Relaxed crystal structures

Rh2Ge3O10 (C2/m), relaxed in r2SCAN:
{"group": "C2/m", "cell": {"a": 23.033, "b": 2.946, "c": 4.45, "beta": 91.4}, "sites": [["Ge", "2a", 0, 0, 0], ["Ge", "4i", 0.5941, 0, 0.5097], ["Rh", "4i", 0.1925, 0, 0.0214], ["O", "4i", 0.5368, 0, 0.1974], ["O", "4i", 0.0577, 0, 0.7036], ["O", "4i", 0.1305, 0, 0.3291], ["O", "4i", 0.6541, 0, 0.812], ["O", "4i", 0.7367, 0, 0.2199]]}

PdGe2Te4 (R-3m), relaxed in r2SCAN:
{"group": "R-3m", "cell": {"a": 4.06, "c": 40.518}, "sites": [["Pd", "3a", 0, 0, 0], ["Ge", "6c", 0, 0, 0.4203], ["Te", "6c", 0, 0, 0.2991], ["Te", "6c", 0, 0, 0.1231]]}

PdGe2Te2Se2 (R-3m), relaxed in r2SCAN:
{"group": "R-3m", "cell": {"a": 3.946, "c": 39.348}, "sites": [["Pd", "3a", 0, 0, 0], ["Ge", "6c", 0, 0, 0.4259], ["Te", "6c", 0, 0, 0.2969], ["Se", "6c", 0, 0, 0.1243]]}

NiGe2Te2Se2 (R-3m), relaxed in r2SCAN:
{"group": "R-3m", "cell": {"a": 3.831, "c": 39.597}, "sites": [["Ni", "3a", 0, 0, 0], ["Ge", "6c", 0, 0, 0.425], ["Te", "6c", 0, 0, 0.2997], ["Se", "6c", 0, 0, 0.1249]]}

Cu2Ge5Se12 (I-4), relaxed in r2SCAN:
{"group": "I-4", "cell": {"a": 5.78, "c": 29.526}, "sites": [["Ge", "2a", 0, 0, 0], ["Ge", "4f", 0, 0.5, 0.0838], ["Ge", "4e", 0, 0, 0.3334], ["Cu", "2c", 0, 0.5, 0.25], ["Cu", "2d", 0, 0.5, 0.75], ["Se", "8g", 0.2452, 0.2513, 0.0416], ["Se", "8g", 0.2553, 0.7499, 0.1238], ["Se", "8g", 0.2541, 0.2512, 0.2088]]}

Cu2Ge5Te4Se8 (I-4), relaxed in r2SCAN:
{"group": "I-4", "cell": {"a": 5.748, "c": 31.798}, "sites": [["Ge", "2a", 0, 0, 0], ["Ge", "4f", 0, 0.5, 0.0782], ["Ge", "4e", 0, 0, 0.3429], ["Cu", "2c", 0, 0.5, 0.25], ["Cu", "2d", 0, 0.5, 0.75], ["Se", "8g", 0.2471, 0.2504, 0.039], ["Se", "8g", 0.2559, 0.7491, 0.1161], ["Te", "8g", 0.2333, 0.2289, 0.2024]]}

Au2Ge5Te6Se2 (P-3m1), relaxed in r2SCAN:
{"group": "P-3m1", "cell": {"a": 4.055, "c": 26.923}, "sites": [["Ge", "1a", 0, 0, 0], ["Te", "2d", "1/3", "2/3", 0.064], ["Au", "2d", "1/3", "2/3", 0.8719], ["Te", "2c", 0, 0, 0.1854], ["Ge", "2d", "1/3", "2/3", 0.2567], ["Te", "2d", "1/3", "2/3", 0.6863], ["Ge", "2c", 0, 0, 0.3995], ["Se", "2d", "1/3", "2/3", 0.445]]}

PdGe2Te3Se (R-3m), relaxed in r2SCAN:
{"group": "R-3m", "cell": {"a": 4.019, "c": 77.327}, "sites": [["Te", "6c", 0, 0, 0.3172], ["Pd", "6c", 0, 0, 0.0344], ["Te", "6c", 0, 0, 0.3859], ["Ge", "6c", 0, 0, 0.2531], ["Te", "6c", 0, 0, 0.0996], ["Ge", "6c", 0, 0, 0.4642], ["Se", "6c", 0, 0, 0.1865]]}

PdGe2Te4 (R-3m), relaxed in r2SCAN:
{"group": "R-3m", "cell": {"a": 4.084, "c": 78.698}, "sites": [["Te", "6c", 0, 0, 0.3178], ["Pd", "6c", 0, 0, 0.0331], ["Te", "6c", 0, 0, 0.3839], ["Ge", "6c", 0, 0, 0.2561], ["Te", "6c", 0, 0, 0.096], ["Ge", "6c", 0, 0, 0.4595], ["Te", "6c", 0, 0, 0.1887]]}
